Relaxed structures from a DFT study of gaseous Mo(NtBu)2F2; name: bis(tert-butylimido)difluoromolybdenum

They can include metastable forms and fragments. An ion may have rearranged or come apart. Learned potentials proposed many of the starting structures.

The neutral form of Mo(NtBu)2F2 (8 C, 2 F, 18 H, 1 Mo and 2 N atoms, singlet), relaxed in ωB97X-D3(BJ):
31
pbc="F F F"
Mo 1.589 -1.105 0.896
C -0.679 1.871 1.157
C 0.832 1.921 0.9
C 1.137 2.431 -0.514
C 1.523 2.803 1.95
N 1.38 0.585 1.033
H -1.109 2.884 1.106
H -1.182 1.244 0.407
H -0.885 1.453 2.154
H 2.223 2.439 -0.693
H 0.754 3.456 -0.641
H 0.668 1.786 -1.271
H 1.331 2.417 2.962
H 2.611 2.815 1.785
H 1.146 3.836 1.889
C -0.732 -3.284 -1.593
C -0.83 -1.916 -0.904
C -2.067 -1.858 0.002
C -0.86 -0.795 -1.95
N 0.348 -1.768 -0.072
H -1.612 -3.455 -2.233
H -0.679 -4.089 -0.844
H 0.172 -3.335 -2.219
H -2.984 -1.993 -0.593
H -2.124 -0.888 0.519
H -2.022 -2.652 0.763
H 0.062 -0.806 -2.552
H -0.946 0.188 -1.465
H -1.72 -0.925 -2.624
F 3.224 -1.421 0.029
F 1.431 -1.84 2.617

The cation of Mo(NtBu)2F2 (8 C, 2 F, 18 H, 1 Mo and 2 N atoms, charge +1, doublet), relaxed in ωB97X-D3(BJ):
31
pbc="F F F"
Mo -1.964 -0.007 -0.485
C 1.419 1.583 -1.655
C 0.269 2.209 -0.853
C 0.717 2.703 0.528
C -0.427 3.329 -1.657
N -0.732 1.19 -0.661
H 1.882 0.755 -1.097
H 1.066 1.209 -2.628
H 2.188 2.349 -1.834
H 1.17 1.885 1.108
H 1.47 3.494 0.399
H -0.131 3.117 1.093
H 0.307 4.129 -1.832
H -0.778 2.958 -2.631
H -1.275 3.75 -1.097
C 0.945 -1.461 1.612
C -0.167 -2.233 0.876
C -1.07 -2.985 1.872
C 0.396 -3.16 -0.206
N -0.987 -1.23 0.243
H 1.561 -0.889 0.902
H 1.592 -2.19 2.122
H 0.523 -0.779 2.364
H -1.495 -2.298 2.618
H -0.461 -3.738 2.393
H -1.886 -3.504 1.348
H 1.028 -3.927 0.266
H -0.414 -3.667 -0.751
H 1.012 -2.598 -0.924
F -2.527 -0.564 -2.141
F -3.235 0.57 0.708

The anion of Mo(NtBu)2F2 (8 C, 2 F, 18 H, 1 Mo and 2 N atoms, charge -1, doublet), relaxed in ωB97X-D3(BJ):
31
pbc="F F F"
Mo 1.533 -1.043 0.816
C -0.662 2.069 1.11
C 0.864 2.041 0.926
C 1.237 2.635 -0.442
C 1.538 2.851 2.049
N 1.328 0.684 0.984
H -1.055 3.102 1.08
H -1.145 1.481 0.315
H -0.931 1.614 2.076
H 2.328 2.585 -0.587
H 0.913 3.687 -0.527
H 0.764 2.048 -1.245
H 1.296 2.406 3.027
H 2.632 2.823 1.926
H 1.205 3.905 2.044
C -0.787 -3.424 -1.573
C -0.896 -2.024 -0.941
C -2.147 -1.95 -0.051
C -0.978 -0.96 -2.048
N 0.265 -1.783 -0.133
H -1.661 -3.65 -2.211
H -0.716 -4.187 -0.783
H 0.125 -3.487 -2.186
H -3.067 -2.145 -0.63
H -2.219 -0.953 0.411
H -2.074 -2.692 0.761
H -0.068 -0.994 -2.667
H -1.039 0.043 -1.598
H -1.858 -1.116 -2.697
F 3.345 -1.595 0.287
F 1.931 -1.968 2.506
